Relaxed structures from a DFT study of the aqueous equilibrium [Cu(C3H3O4)(H2O)2] ⇌ [Cu(C3H2O4)(H2O)2]⁻ + H⁺; ligand, in any protonation state: malonate

They can include metastable forms and fragments. Learned potentials proposed many of the starting structures.

A dissolved species (3 C, 1 Cu, 7 H and 6 O atoms, singlet), relaxed in B3LYP-D4 in a continuum of water:
17
pbc="F F F"
Cu 1.52 0.056 1.61
O 0.98 0.545 -0.171
C -0.118 0.249 -0.728
O -1.039 -0.426 -0.192
C -0.298 0.771 -2.147
C -1.561 0.397 -2.904
O -2.473 -0.313 -2.264
O -1.733 0.745 -4.063
H 0.566 0.455 -2.753
H -0.246 1.872 -2.116
O -0.335 -1.192 2.326
O 2.548 -0.084 3.284
H 2.399 -0.908 3.777
H -0.838 -0.702 2.995
H -0.767 -0.976 1.465
H -2.117 -0.499 -1.331
H 3.512 0.009 3.213

A dissolved species (3 C, 1 Cu, 5 H and 5 O atoms, singlet), relaxed in B3LYP-D4 in a continuum of water:
14
pbc="F F F"
Cu 1.425 -0.43 2.012
O 1.124 0.247 0.285
C -0.012 0.143 -0.286
O -1.014 -0.404 0.229
C -0.091 0.745 -1.682
C -1.416 0.659 -2.421
O -2.421 0.061 -1.808
O -1.548 1.127 -3.543
H 0.677 0.269 -2.313
H 0.194 1.808 -1.623
O 1.86 -1.046 3.78
H 1.141 -0.967 4.431
H -2.084 -0.243 -0.896
H 2.165 -1.968 3.837

A dissolved species (3 C, 1 Cu, 7 H and 6 O atoms, singlet), relaxed in B3LYP-D4 in a continuum of water:
17
pbc="F F F"
Cu 0.708 -0.312 1.693
O 0.322 0.309 -0.094
C -0.743 0.065 -0.779
O -1.703 -0.61 -0.376
C -0.818 0.693 -2.165
C 0.461 1.172 -2.83
O 1.529 1.334 -2.066
O 0.499 1.432 -4.023
H -1.468 1.583 -2.071
H -1.339 0.013 -2.852
O -1.237 -1.487 2.147
O 1.673 -0.67 3.374
H 2.341 -0.017 3.641
H -1.545 -1.286 1.228
H -1.072 -2.443 2.161
H 1.292 1.015 -1.138
H 1.1 -0.791 4.149

A dissolved species (3 C, 1 Cu, 7 H and 6 O atoms, singlet), relaxed in B3LYP-D4 in a continuum of water:
17
pbc="F F F"
Cu 0.866 -0.224 1.633
O 0.256 0.33 -0.116
C -0.737 -0.157 -0.778
O -1.469 -1.078 -0.381
C -0.988 0.435 -2.16
C -0.384 1.786 -2.505
O 0.591 2.238 -1.734
O -0.76 2.422 -3.478
H -2.068 0.472 -2.356
H -0.573 -0.284 -2.891
O -0.716 -1.828 2.111
O 1.915 -0.239 3.304
H 1.956 -1.099 3.755
H -1.094 -1.711 1.203
H -0.331 -2.717 2.12
H 0.7 1.589 -0.968
H 2.835 0.066 3.238

A dissolved species (3 C, 1 Cu, 7 H and 6 O atoms, singlet), relaxed in B3LYP-D4 in a continuum of water:
17
pbc="F F F"
Cu -2.187 -0.185 0.296
O 3.806 1.926 -1.374
C 2.985 1.187 -0.851
O 3.361 0.233 -0.018
C 1.501 1.321 -1.147
C 0.524 0.467 -0.351
O -0.704 0.72 -0.535
O 0.967 -0.43 0.418
H 1.223 2.381 -1.044
H 1.361 1.082 -2.215
O -1.077 -1.707 1.686
O -4.02 -0.659 0.837
H -4.125 -1.574 1.148
H -0.225 -1.393 1.297
H -1.19 -2.613 1.36
H -4.72 -0.524 0.178
H 2.521 -0.232 0.313

A dissolved species (3 C, 1 Cu, 9 H and 7 O atoms, singlet), relaxed in B3LYP-D4 in a continuum of water:
20
pbc="F F F"
Cu -0.193 1.042 -1.155
O 1.201 0.225 2.774
C 0.715 -0.938 3.17
O 0.878 -1.33 4.316
C -0.02 -1.781 2.141
C -0.439 -1.135 0.824
O 0.103 -0.01 0.529
O -1.256 -1.738 0.102
H 0.653 -2.62 1.887
H -0.896 -2.237 2.623
O 1.613 0.756 -2.454
O -0.766 2.888 -1.912
O -1.711 -0.35 -2.176
H 0.905 0.363 1.811
H -1.615 -0.977 -1.413
H 2.371 0.4 -1.963
H 1.934 1.592 -2.827
H -0.447 3.648 -1.399
H -1.73 2.999 -1.948
H -1.301 -0.798 -2.931

A dissolved species (3 C, 1 Cu, 9 H and 7 O atoms, singlet), relaxed in B3LYP-D4 in a continuum of water:
20
pbc="F F F"
Cu -1.673 -0.245 0.522
O 4.037 2.222 -1.76
C 3.214 1.36 -1.484
O 3.528 0.079 -1.524
C 1.788 1.722 -1.102
C 0.859 0.609 -0.631
O -0.267 0.969 -0.195
O 1.251 -0.594 -0.713
H 1.827 2.511 -0.336
H 1.327 2.193 -1.988
O -1.494 -0.279 2.789
O -3.656 -0.803 0.403
O -0.614 -2.312 0.265
H -4.248 -0.147 0.002
H -2.322 -0.026 3.228
H 0.14 -1.827 -0.152
H -1.027 -2.809 -0.457
H -1.324 -1.184 3.096
H -4.047 -0.997 1.271
H 2.702 -0.445 -1.233

A dissolved species (3 C, 1 Cu, 5 H and 5 O atoms, singlet), relaxed in B3LYP-D4 in a continuum of water:
14
pbc="F F F"
Cu 1.431 -0.441 2.009
O 1.131 0.24 0.283
C -0.002 0.128 -0.293
O -0.999 -0.438 0.211
C -0.083 0.742 -1.683
C -1.406 0.655 -2.426
O -2.406 0.038 -1.824
O -1.542 1.138 -3.54
H 0.689 0.278 -2.318
H 0.195 1.806 -1.615
O 1.871 -1.074 3.768
H 1.288 -0.756 4.479
H -2.068 -0.275 -0.915
H 1.901 -2.042 3.865

A dissolved species with 12 outer waters (3 C, 1 Cu, 31 H and 18 O atoms, singlet), relaxed in B3LYP-D4 in a continuum of water:
53
pbc="F F F"
Cu 0.321 -1.258 0.975
O -0.097 -1.176 -0.961
C -1.233 -0.906 -1.448
O -2.322 -0.979 -0.81
C -1.251 -0.474 -2.906
C -2.463 0.299 -3.384
O -3.577 0.176 -2.692
O -2.428 0.988 -4.397
H -1.207 -1.394 -3.517
H -0.342 0.094 -3.144
O -1.681 -1.564 1.836
O 1.769 -0.901 2.273
H 1.903 -1.666 2.902
H -1.848 -0.733 2.352
H -2.142 -1.441 0.977
H -3.36 -0.346 -1.852
H 2.608 -0.717 1.768
O -2.362 1.769 0.461
H -2.478 0.906 0.028
H -1.4 1.981 0.345
O 0.307 2.399 0.422
H 0.536 2.132 1.338
H 0.888 1.858 -0.163
O 3.461 -0.843 -4.838
H 4.219 -0.673 -5.42
H 3.826 -1.383 -4.119
O 0.709 1.494 3.069
H 1.199 1.962 3.761
H 1.181 0.639 2.923
O -0.769 -3.763 3.244
H -1.186 -3.014 2.759
H -1.366 -3.952 3.984
O 0.04 1.867 -5.379
H -0.828 1.549 -5.04
H -0.102 2.801 -5.593
O 2.292 1.473 -3.794
H 1.469 1.616 -4.318
H 2.712 0.677 -4.191
O -1.986 0.864 3.032
H -1.043 1.118 3.168
H -2.216 1.269 2.158
O 1.885 0.769 -1.208
H 1.234 0.039 -1.269
H 2.039 1.058 -2.146
O 1.787 -3.013 3.887
H 1.833 -2.788 4.829
H 0.852 -3.305 3.733
O 3.728 -0.203 0.586
H 4.289 0.524 0.894
H 3.143 0.194 -0.107
O -3.639 1.696 5.074
H -3.857 0.892 5.57
H -3.046 1.387 4.347

A dissolved species with 12 outer waters (3 C, 1 Cu, 33 H and 19 O atoms, singlet), relaxed in B3LYP-D4 in a continuum of water:
56
pbc="F F F"
Cu 0.015 -1.223 0.065
O 5.23 1.269 -3.231
C 4.46 0.405 -2.826
O 4.593 -0.846 -3.209
C 3.332 0.742 -1.87
C 2.393 -0.377 -1.444
O 1.448 -0.039 -0.668
O 2.587 -1.55 -1.86
H 3.782 1.18 -0.964
H 2.736 1.553 -2.319
O -0.509 -1.883 2.004
O -1.975 -1.305 -0.755
O 0.829 -3.379 -0.807
H -2.26 -0.451 -1.171
H -1.496 -1.913 2.027
H 1.505 -2.83 -1.266
H 0.086 -3.51 -1.441
H -0.178 -2.816 2.062
H -2.567 -1.446 0.021
H 3.849 -1.382 -2.767
O -3.202 -1.615 1.676
H -3.46 -0.702 1.971
H -3.923 -2.206 1.94
O -1.389 2.064 3.031
H -0.928 2.555 2.306
H -0.746 1.367 3.292
O -2.667 1.091 -1.801
H -3.358 1.487 -1.203
H -3.046 1.105 -2.693
O 0.14 3.321 1.106
H 0.918 2.769 1.355
H -0.067 3.002 0.195
O 0.673 -4.296 1.755
H 0.12 -5.091 1.781
H 0.783 -4.084 0.796
O 0.517 0.098 3.528
H 0.79 -0.197 4.41
H 0.165 -0.703 3.062
O -0.155 2.203 -1.412
H -1.046 1.819 -1.575
H 0.416 1.437 -1.2
O -4.442 2.131 -0.056
H -4.223 1.719 0.818
H -5.355 1.861 -0.24
O -3.704 0.967 2.313
H -2.836 1.385 2.594
H -4.323 1.135 3.04
O 2.124 1.436 1.676
H 1.948 0.936 0.853
H 1.64 0.937 2.372
O 4.861 3.932 -2.426
H 5.005 3.002 -2.709
H 5.609 4.421 -2.798
O -1.492 -3.517 -2.289
H -1.43 -3.275 -3.226
H -1.778 -2.693 -1.826

A dissolved species (3 C, 1 Cu, 4 H and 5 O atoms, charge -1, singlet), relaxed in B3LYP-D4 in a continuum of water:
13
pbc="F F F"
Cu -0.714 1.282 0.032
O 1.332 -1.926 1.755
C 0.876 -1.065 0.966
O 0.63 0.142 1.289
C 0.611 -1.482 -0.491
C -0.862 -1.419 -0.907
O -1.43 -2.465 -1.282
O -1.455 -0.281 -0.874
H 1.163 -0.782 -1.14
H 0.99 -2.496 -0.659
O -0.606 3.195 0.541
H -0.778 3.84 -0.164
H 0.242 3.458 0.934

A dissolved species (3 C, 1 Cu, 6 H and 6 O atoms, charge -1, singlet), relaxed in B3LYP-D4 in a continuum of water:
16
pbc="F F F"
Cu 0.321 0.719 1.799
O -0.91 -1.458 -1.355
C 0.019 -1.411 -2.214
O 0.124 -2.189 -3.195
C 1.117 -0.334 -2.074
C 0.868 0.599 -0.905
O 0.241 1.663 -1.076
O 1.297 0.187 0.237
H 1.154 0.231 -3.017
H 2.077 -0.858 -1.951
O -0.347 1.384 3.52
O -1.623 -0.409 1.048
H 0.327 1.6 4.186
H -0.976 0.794 3.968
H -2.345 0.214 0.874
H -1.343 -0.735 0.154

A dissolved species (3 C, 1 Cu, 6 H and 6 O atoms, charge -1, singlet), relaxed in B3LYP-D4 in a continuum of water:
16
pbc="F F F"
Cu 0.317 0.799 1.754
O -0.932 -1.391 -1.374
C -0.011 -1.345 -2.242
O 0.094 -2.133 -3.215
C 1.076 -0.253 -2.125
C 0.835 0.68 -0.956
O 0.192 1.737 -1.119
O 1.285 0.277 0.181
H 1.09 0.309 -3.07
H 2.044 -0.765 -2.018
O -0.331 1.459 3.485
O -1.659 -0.239 0.978
H 0.335 1.565 4.185
H -1.045 0.93 3.88
H -1.364 -0.645 0.122
H -1.926 -0.986 1.534

A dissolved species (3 C, 1 Cu, 4 H and 5 O atoms, charge -1, singlet), relaxed in B3LYP-D4 in a continuum of water:
13
pbc="F F F"
Cu -0.239 0.427 1.358
O -1.126 -1.124 0.578
C -0.882 -1.551 -0.608
O -1.605 -2.387 -1.186
C 0.367 -1.026 -1.324
C 0.366 0.494 -1.565
O 0.398 1.253 -0.544
O 0.35 0.905 -2.749
H 1.232 -1.258 -0.681
H 0.481 -1.551 -2.279
O 0.377 1.644 2.796
H -0.094 1.588 3.643
H 0.375 2.586 2.56

A dissolved species (3 C, 1 Cu, 6 H and 6 O atoms, charge -1, singlet), relaxed in B3LYP-D4 in a continuum of water:
16
pbc="F F F"
Cu 0.294 -1.806 -0.712
O -0.039 -0.024 -1.334
C -0.98 0.645 -0.764
O -1.991 0.131 -0.246
C -0.767 2.144 -0.696
C 0.107 2.563 0.506
O 0.554 1.67 1.285
O 0.319 3.795 0.639
H -0.266 2.504 -1.607
H -1.73 2.667 -0.607
O 0.616 -3.718 -0.413
O 0.849 -1.026 1.455
H 0.811 -4.254 -1.2
H 1.335 -3.905 0.215
H 0.684 -0.051 1.372
H 0.203 -1.336 2.108

A dissolved species (3 C, 1 Cu, 4 H and 5 O atoms, charge -1, singlet), relaxed in B3LYP-D4 in a continuum of water:
13
pbc="F F F"
Cu 1.171 1.871 -1.245
O 0.2 -2.367 2.039
C -0.53 -1.756 1.273
O -1.797 -2.09 1.12
C -0.013 -0.579 0.46
C -0.983 0.121 -0.487
O -0.544 1.094 -1.179
O -2.173 -0.272 -0.561
H 0.858 -0.926 -0.119
H 0.383 0.168 1.168
O 2.851 2.617 -1.359
H 2.776 3.565 -1.542
H -2.198 -1.444 0.433

A dissolved species with 12 outer waters (3 C, 1 Cu, 28 H and 17 O atoms, charge -1, singlet), relaxed in B3LYP-D4 in a continuum of water:
49
pbc="F F F"
Cu 0.519 1.602 -1.761
O 1.267 -1.774 0.792
C 1.197 -0.945 -0.146
O 0.922 0.288 0.013
C 1.444 -1.433 -1.575
C 0.241 -1.177 -2.479
O -0.435 -2.152 -2.882
O -0.031 0.031 -2.791
H 2.297 -0.862 -1.975
H 1.689 -2.499 -1.566
O 0.737 3.498 -1.372
H -0.167 3.901 -1.242
H 1.252 3.671 -0.538
O 0.96 -0.899 3.331
H 1.153 0.057 3.238
H 1.048 -1.229 2.395
O 1.158 1.746 2.271
H 1.05 1.18 1.461
H 0.256 2.024 2.496
O 2.191 3.866 0.862
H 2.005 4.699 1.32
H 1.85 3.155 1.461
O -3.139 2.057 -1.034
H -3.005 1.575 -1.887
H -2.724 1.48 -0.352
O -2.633 0.742 -3.409
H -3.033 -0.152 -3.485
H -1.682 0.527 -3.266
O 3.093 -2.341 4.315
H 2.341 -1.759 4.045
H 3.813 -1.732 4.538
O -1.776 4.388 -1.145
H -2.301 3.542 -1.081
H -1.973 4.873 -0.33
O -1.839 0.399 0.743
H -0.889 0.384 0.518
H -1.885 0.087 1.677
O -3.115 -2.022 -3.509
H -2.142 -2.083 -3.345
H -3.24 -2.375 -4.402
O -1.798 -0.607 3.336
H -0.823 -0.739 3.423
H -2.026 0.036 4.024
O 3.372 -3.409 1.698
H 2.66 -2.898 1.262
H 3.354 -3.081 2.624
O -0.188 -4.661 -1.776
H -0.254 -3.765 -2.184
H -0.772 -5.216 -2.312

A dissolved species with 12 outer waters (3 C, 1 Cu, 30 H and 18 O atoms, charge -1, singlet), relaxed in B3LYP-D4 in a continuum of water:
52
pbc="F F F"
Cu 1.103 0.804 2.36
O 0.312 -1.193 -1.092
C 1.122 -0.737 -1.941
O 1.467 -1.351 -2.994
C 1.748 0.645 -1.729
C 1.337 1.273 -0.415
O 0.438 2.141 -0.392
O 1.938 0.832 0.63
H 1.444 1.282 -2.573
H 2.84 0.526 -1.771
O 0.562 1 4.211
O -0.453 -0.831 1.486
H 0.253 1.94 4.332
H -0.231 0.432 4.426
H -0.131 -0.978 0.562
H -0.528 -1.708 1.889
O -2.686 0.738 1.17
H -2.615 1.027 0.226
H -1.926 0.121 1.301
O -2.508 -0.302 -3.322
H -2.256 -1.186 -2.948
H -1.905 -0.169 -4.069
O 3.217 -0.321 -4.838
H 4.016 -0.857 -4.732
H 2.594 -0.668 -4.154
O 3.581 -1.37 0.565
H 3.014 -0.562 0.556
H 4.419 -1.082 0.957
O -0.294 3.538 4.177
H -0.639 3.435 3.249
H -1.074 3.728 4.72
O -1.16 3.108 1.649
H -0.473 2.836 0.997
H -1.779 2.347 1.636
O 0.243 -3.604 -3.923
H 0.711 -2.794 -3.592
H 0.122 -3.452 -4.872
O -1.728 -2.663 -2.16
H -1.23 -3.139 -2.859
H -1.003 -2.203 -1.672
O 3.939 -2.55 -1.952
H 3.829 -2.125 -1.071
H 3.155 -2.252 -2.448
O -3.58 1.145 3.708
H -3.375 1.062 2.746
H -4.473 0.781 3.808
O -2.167 1.63 -1.368
H -2.221 0.938 -2.07
H -1.214 1.776 -1.198
O -1.614 -0.472 4.719
H -1.77 -0.605 5.666
H -2.371 0.087 4.407

A dissolved species with 12 outer waters (3 C, 1 Cu, 32 H and 19 O atoms, charge -1, singlet), relaxed in B3LYP-D4 in a continuum of water:
55
pbc="F F F"
Cu -0.121 0.818 1.137
O -1.486 -0.389 -2.288
C -0.422 -0.742 -2.881
O -0.28 -1.863 -3.444
C 0.728 0.256 -2.927
C 1.216 0.701 -1.552
O 1.685 1.866 -1.437
O 1.146 -0.124 -0.588
H 0.402 1.142 -3.491
H 1.59 -0.177 -3.456
O -0.295 -0.327 2.879
O -1.875 0.97 -0.014
H -1.215 -0.564 3.076
H 0.194 -1.193 2.767
H -1.69 0.548 -0.895
H -2.557 0.393 0.409
O 1.183 2.499 1.132
H 1.525 2.393 0.206
H 1.937 2.271 1.741
O -2.394 -2.457 -0.776
H -2.511 -3.169 -1.44
H -2.143 -1.682 -1.342
O -0.06 3.879 -2.377
H -0.781 3.822 -1.709
H 0.579 3.189 -2.103
O 1.115 1.154 4.746
H 1.348 0.581 5.492
H 0.555 0.595 4.158
O -2.046 -3.933 -3.136
H -2.745 -3.854 -3.802
H -1.447 -3.159 -3.299
O 2.167 -2.879 -4.093
H 1.284 -2.496 -3.862
H 2.04 -3.837 -4.033
O 0.342 -2.707 -0.166
H 0.626 -1.799 -0.43
H -0.632 -2.701 -0.3
O 1.138 -2.489 2.359
H 0.803 -2.703 1.441
H 1.103 -3.31 2.872
O 3.087 1.626 2.839
H 3.153 0.761 2.365
H 2.474 1.451 3.59
O 3.082 -0.686 1.335
H 2.463 -0.402 0.623
H 2.572 -1.372 1.812
O -0.406 4.658 1.61
H -0.771 4.554 2.502
H 0.224 3.903 1.501
O -2.066 3.707 -0.42
H -2.079 2.738 -0.251
H -1.56 4.082 0.338
O -3.603 -0.859 1.096
H -3.294 -1.105 1.981
H -3.283 -1.579 0.504
